Relaxed structures: P-6m2 LiPd(10-11) on P-31m BaSb2O6(10-11)

9 cells of LiPd(10-11) on 3 of BaSb2O6(10-11), with [2-753] along [1-10-1]; the film is strained by +0.9% and −1.7% in the plane and +0.4% along its normal. The learned potential PET-MAD placed the film on the substrate, for up to three pairs of terminations. DFT then relaxed up to 6 Å on each side of the interface, with the rest of the substrate held and the rest of the film rigid, and the same atoms of each slab alone.

The interface (18 Ba, 54 Li, 108 O, 54 Pd and 36 Sb atoms), relaxed in r2SCAN+rVV10:
270
Lattice="-7.9701 -7.3711 0 7.9701 -7.3711 0 0 0 46.08" pbc="T T F"
O 0.386 -13.091 6.821
O -2.271 -5.72 6.821
O 3.043 -5.72 6.821
O -3.724 -10.341 6.859
O 1.589 -10.341 6.859
O -1.068 -2.97 6.859
Sb 0.043 -11.401 7.533
Sb -2.614 -4.03 7.533
Sb 2.7 -4.03 7.533
O -0.993 -9.68 7.566
O 4.321 -9.68 7.566
O 1.664 -2.309 7.566
Ba -5.435 -7.025 7.854
Ba -0.122 -7.025 7.854
Ba 5.192 -7.025 7.854
O -1.682 -11.999 8.369
O -4.339 -4.628 8.369
O 0.975 -4.628 8.369
Sb -2.661 -10.258 8.52
Sb 2.652 -10.258 8.52
Sb -0.005 -2.887 8.52
O -3.265 -8.396 8.973
O 2.048 -8.396 8.973
O -0.608 -1.025 8.973
O 1.058 -11.284 9.205
O -1.599 -3.913 9.205
O 3.714 -3.913 9.205
O -2.006 -10.095 10.407
O 3.307 -10.095 10.407
O -6.319 -7.276 10.369
O -1.005 -7.276 10.369
O 4.308 -7.276 10.369
O 0.65 -2.724 10.407
Sb -2.658 -8.284 10.89
Sb 2.656 -8.284 10.89
Sb -0.001 -0.913 10.89
O -3.672 -6.6 11.225
O 1.642 -6.6 11.225
O 6.955 -6.6 11.225
Ba -0.042 -11.479 11.571
Ba -2.699 -4.108 11.571
Ba 2.615 -4.108 11.571
O -4.292 -9.013 11.791
O 1.021 -9.013 11.791
O -1.636 -1.642 11.791
Sb -5.313 -7.326 12.107
Sb 0 -7.326 12.107
Sb 5.313 -7.326 12.107
O -1.636 -8.348 12.623
O 3.678 -8.348 12.623
O -5.928 -5.493 12.605
O -0.615 -5.493 12.605
O 4.699 -5.493 12.605
O 1.021 -0.977 12.623
O -1.021 -11.76 13.987
O -4.699 -7.244 14.005
O 0.615 -7.244 14.005
O 5.928 -7.244 14.005
O -3.678 -4.389 13.987
O 1.636 -4.389 13.987
Sb -5.313 -5.411 14.503
Sb 0 -5.411 14.503
Sb 5.313 -5.411 14.503
O -3.678 -11.096 14.819
O 1.636 -11.096 14.819
O -1.021 -3.725 14.819
Ba -2.657 -8.618 15.102
Ba 2.657 -8.618 15.102
Ba 0 -1.247 15.102
O 1.021 -13.511 15.386
O -1.636 -6.14 15.386
O 3.678 -6.14 15.386
Sb 0 -11.825 15.702
Sb -2.657 -4.454 15.702
Sb 2.657 -4.454 15.702
O -1.636 -12.847 16.218
O -0.615 -9.992 16.2
O 4.699 -9.992 16.2
O -4.292 -5.476 16.218
O 1.021 -5.476 16.218
O 2.042 -2.621 16.2
O 0.615 -11.743 17.599
O -3.678 -8.888 17.582
O 1.636 -8.888 17.582
O -2.042 -4.372 17.599
O 3.271 -4.372 17.599
O -1.021 -1.517 17.582
Sb 0 -9.91 18.098
Sb -2.657 -2.538 18.098
Sb 2.657 -2.539 18.098
O -6.334 -8.223 18.413
O -1.021 -8.223 18.413
O 4.292 -8.223 18.413
Ba -5.313 -5.745 18.697
Ba 0 -5.745 18.697
Ba 5.313 -5.745 18.697
O -1.636 -10.639 18.981
O 3.678 -10.639 18.981
O 1.021 -3.268 18.981
Sb -2.657 -8.952 19.296
Sb 2.657 -8.952 19.296
Sb 0 -1.581 19.296
O -4.292 -9.974 19.813
O 1.021 -9.974 19.813
O -3.271 -7.119 19.795
O 2.042 -7.119 19.795
O 7.355 -7.119 19.795
O -1.636 -2.603 19.813
O -2.042 -8.87 21.194
O 3.271 -8.87 21.194
O -6.334 -6.015 21.177
O -1.021 -6.015 21.177
O 4.292 -6.015 21.177
O 0.615 -1.499 21.194
Sb 0 -14.408 21.693
Sb -2.657 -7.037 21.693
Sb 2.657 -7.037 21.693
O -3.673 -5.351 22.013
O 1.657 -5.326 22.008
O -1.011 -12.72 22.069
Ba -2.752 -2.876 22.428
Ba -0.137 -10.144 22.515
Ba 2.565 -2.853 22.467
O -4.247 -7.757 22.649
O 1.04 -7.733 22.596
O 6.382 -7.757 22.679
Sb -5.316 -6.061 22.87
Sb 5.304 -6.058 22.917
Sb 0.015 -6.025 22.902
O 1.929 -11.626 23.28
O -6.878 -7.213 23.333
O 3.721 -7.179 23.366
O -1.579 -7.148 23.359
O 4.604 -4.298 23.483
O -0.622 -4.214 23.48
O -4.835 -5.963 24.769
O 0.669 -5.983 24.759
O 5.823 -6.037 24.849
O 4.011 -10.629 24.996
O -1.434 -10.298 25.085
Sb 2.24 -11.552 25.238
O 1.249 -2.979 25.276
O 1.266 -9.844 25.417
Ba -2.939 -7.675 25.431
Ba -0.182 -0.384 25.402
Sb -2.916 -11.634 25.471
O -4.073 -10.002 25.497
Sb -0.22 -4.32 25.488
Ba 2.716 -7.641 25.658
O 0.754 -12.615 25.937
O -1.927 -5.263 25.945
O -1.356 -2.7 25.918
O 3.537 -5.135 26.432
Sb -0.334 -10.023 26.785
Sb -3.009 -3.628 26.778
O -0.828 -8.127 26.936
Li -5.849 -6.191 26.94
Sb 2.478 -2.743 26.868
O -5.732 -8.119 26.995
O 3.014 -11.76 27.071
O -1.992 -11.675 27.193
O 0.449 -4.89 27.236
Li -0.44 -12.665 27.39
O 4.161 -9.135 27.362
Li -0.829 -6.287 27.447
Li 2.104 -5.461 27.784
Li 5.891 -8.824 27.939
Li 2.669 -10.089 28.073
Li 4.675 -5.287 28.063
Li -6.925 -8.264 28.533
Li -4.447 -7.634 28.485
Pd -1.892 -8.672 28.943
Pd 0.954 -8.124 29.002
Pd 0.857 -3.377 29
Pd 3.714 -7.646 29.066
Pd -1.883 -3.949 29.11
Pd -4.357 -10.007 29.169
Pd 6.441 -6.809 29.26
Pd -4.419 -5.071 29.285
Pd 1.017 -13.326 29.398
Li 0.14 -10.328 30.125
Li -2.453 -11.098 30.408
Li -2.546 -6.281 30.397
Li 0.059 -5.476 30.389
Li 5.435 -8.783 30.59
Li 2.693 -4.575 30.589
Li 2.727 -9.429 30.675
Li 0.026 -0.503 30.827
Li -5.22 -6.984 30.876
Pd 2.032 -6.966 31.139
Pd 4.644 -6.118 31.124
Pd -3.3 -8.633 31.183
Pd -0.646 -7.805 31.195
Pd -0.622 -2.973 31.235
Pd 1.959 -2.072 31.185
Pd -0.667 -12.645 31.297
Pd 1.987 -11.825 31.338
Pd -3.326 -3.729 31.315
Li -1.565 -9.647 32.747
Li -4.229 -10.451 32.752
Li 1.067 -8.807 32.777
Li 3.744 -7.946 32.801
Li 6.336 -7.129 32.835
Li -1.542 -4.761 32.787
Li 1.081 -3.905 32.816
Li 1.062 -13.675 32.887
Li -4.186 -5.522 32.851
Pd -4.958 -7.984 33.248
Pd -2.296 -7.167 33.242
Pd 0.377 -6.346 33.226
Pd 3.008 -5.504 33.22
Pd -2.342 -12.042 33.258
Pd 0.328 -11.196 33.298
Pd 3.021 -10.373 33.303
Pd -2.287 -2.209 33.255
Pd 0.351 -1.398 33.264
Li -0.6 -12.96 34.974
Li 2.056 -12.141 34.974
Li -3.257 -8.865 34.974
Li -0.601 -8.046 34.974
Li 2.056 -7.227 34.974
Li 4.713 -6.408 34.974
Li -3.257 -3.951 34.974
Li -0.6 -3.132 34.974
Li 2.056 -2.313 34.974
Pd -1.313 -10.52 35.29
Pd 1.344 -9.701 35.29
Pd 4 -8.882 35.29
Pd 6.657 -8.063 35.29
Pd -6.626 -7.244 35.29
Pd -3.97 -6.425 35.29
Pd -1.313 -5.606 35.29
Pd 1.344 -4.787 35.29
Pd 4 -3.968 35.29
Li -2.284 -12.201 37.067
Li 0.373 -11.382 37.067
Li 3.029 -10.563 37.067
Li -4.941 -8.106 37.067
Li -2.284 -7.287 37.067
Li 0.373 -6.468 37.067
Li 3.029 -5.649 37.067
Li -2.284 -2.373 37.067
Li 0.373 -1.554 37.067
Pd -0.321 -13.894 37.339
Pd -2.977 -9.799 37.339
Pd -0.321 -8.98 37.339
Pd 2.336 -8.161 37.339
Pd 4.993 -7.342 37.339
Pd -5.634 -5.704 37.339
Pd -2.977 -4.885 37.339
Pd -0.321 -4.066 37.339
Pd 2.336 -3.247 37.339
Pd 0.656 -12.304 39.314
Pd 3.313 -11.485 39.314
Li -1.311 -10.615 39.313
Li 1.346 -9.796 39.313
Pd -4.657 -9.028 39.314
Li 4.003 -8.977 39.313
Pd -2 -8.209 39.314
Li 6.659 -8.158 39.313
Pd 0.656 -7.39 39.314
Li -6.624 -7.339 39.313
Pd 3.313 -6.571 39.314
Li -3.968 -6.52 39.313
Pd 5.97 -5.752 39.314
Li -1.311 -5.701 39.313
Li 1.346 -4.882 39.313
Li 4.003 -4.063 39.313
Pd -2 -3.295 39.314
Pd 0.656 -2.476 39.314

The strained slab of P-6m2 LiPd(10-11) alone (54 Li and 54 Pd atoms), relaxed in r2SCAN+rVV10:
108
Lattice="-7.9701 -7.3711 0 7.9701 -7.3711 0 0 0 24" pbc="T T F"
Li -0.925 -11.891 6.602
Li 1.73 -11.072 6.591
Li 4.386 -10.253 6.596
Li -6.243 -8.617 6.595
Li -3.587 -7.796 6.595
Li -0.928 -6.977 6.594
Li 1.731 -6.159 6.594
Li 4.389 -5.339 6.592
Li -0.928 -2.064 6.596
Pd 1.053 -13.527 7.235
Pd -4.261 -10.25 7.234
Pd -1.605 -9.431 7.234
Pd 1.052 -8.612 7.235
Pd 3.709 -7.793 7.235
Pd 6.366 -6.975 7.235
Pd -4.261 -5.335 7.235
Pd -1.605 -4.517 7.235
Pd 1.052 -3.699 7.234
Li -2.555 -11.167 8.837
Li 0.103 -10.349 8.835
Li 2.759 -9.531 8.835
Li 5.416 -8.711 8.836
Li -5.211 -7.073 8.835
Li -2.554 -6.254 8.835
Li 0.102 -5.436 8.834
Li 2.76 -4.617 8.833
Li 0.103 -0.521 8.835
Pd -0.623 -12.765 9.216
Pd 2.034 -11.946 9.216
Pd -3.28 -8.67 9.216
Pd -0.623 -7.852 9.216
Pd 2.034 -7.032 9.216
Pd 4.691 -6.213 9.216
Pd -3.28 -3.756 9.216
Pd -0.623 -2.938 9.216
Pd 2.034 -2.119 9.216
Li 1.085 -13.68 10.907
Li -4.23 -10.404 10.906
Li -1.572 -9.585 10.907
Li 1.085 -8.766 10.906
Li 3.742 -7.947 10.906
Li 6.398 -7.128 10.906
Li -4.229 -5.49 10.907
Li -1.572 -4.671 10.906
Li 1.085 -3.853 10.905
Pd -2.288 -12.047 11.28
Pd 0.369 -11.228 11.28
Pd 3.025 -10.409 11.28
Pd -4.945 -7.952 11.28
Pd -2.288 -7.133 11.28
Pd 0.369 -6.314 11.28
Pd 3.026 -5.495 11.28
Pd -2.288 -2.219 11.28
Pd 0.369 -1.4 11.28
Li -0.588 -12.941 13.005
Li 2.069 -12.123 13.005
Li -3.244 -8.846 13.005
Li -0.588 -8.027 13.005
Li 2.069 -7.208 13.005
Li 4.726 -6.389 13.005
Li -3.244 -3.932 13.005
Li -0.588 -3.113 13.005
Li 2.069 -2.294 13.005
Pd -1.3 -10.501 13.321
Pd 1.356 -9.682 13.321
Pd 4.013 -8.863 13.321
Pd 6.67 -8.044 13.321
Pd -6.614 -7.225 13.321
Pd -3.957 -6.406 13.321
Pd -1.3 -5.587 13.321
Pd 1.356 -4.768 13.321
Pd 4.013 -3.949 13.321
Li -2.271 -12.182 15.098
Li 0.385 -11.364 15.098
Li 3.042 -10.544 15.098
Li -4.928 -8.088 15.098
Li -2.271 -7.269 15.098
Li 0.385 -6.449 15.098
Li 3.042 -5.631 15.098
Li -2.271 -2.354 15.098
Li 0.385 -1.535 15.098
Pd -0.308 -13.876 15.37
Pd -2.965 -9.78 15.37
Pd -0.308 -8.961 15.37
Pd 2.349 -8.143 15.37
Pd 5.006 -7.323 15.37
Pd -5.621 -5.685 15.37
Pd -2.965 -4.866 15.37
Pd -0.308 -4.047 15.37
Pd 2.349 -3.228 15.37
Pd 0.669 -12.285 17.345
Pd 3.326 -11.466 17.345
Li -1.298 -10.596 17.345
Li 1.359 -9.777 17.345
Pd -4.644 -9.009 17.345
Li 4.015 -8.958 17.345
Pd -1.988 -8.19 17.345
Li 6.672 -8.139 17.345
Pd 0.669 -7.371 17.345
Li -6.612 -7.32 17.345
Pd 3.326 -6.552 17.345
Li -3.955 -6.501 17.345
Li -1.298 -5.682 17.345
Pd 5.982 -5.733 17.345
Li 1.359 -4.863 17.345
Li 4.015 -4.044 17.345
Pd -1.988 -3.276 17.345
Pd 0.669 -2.457 17.345
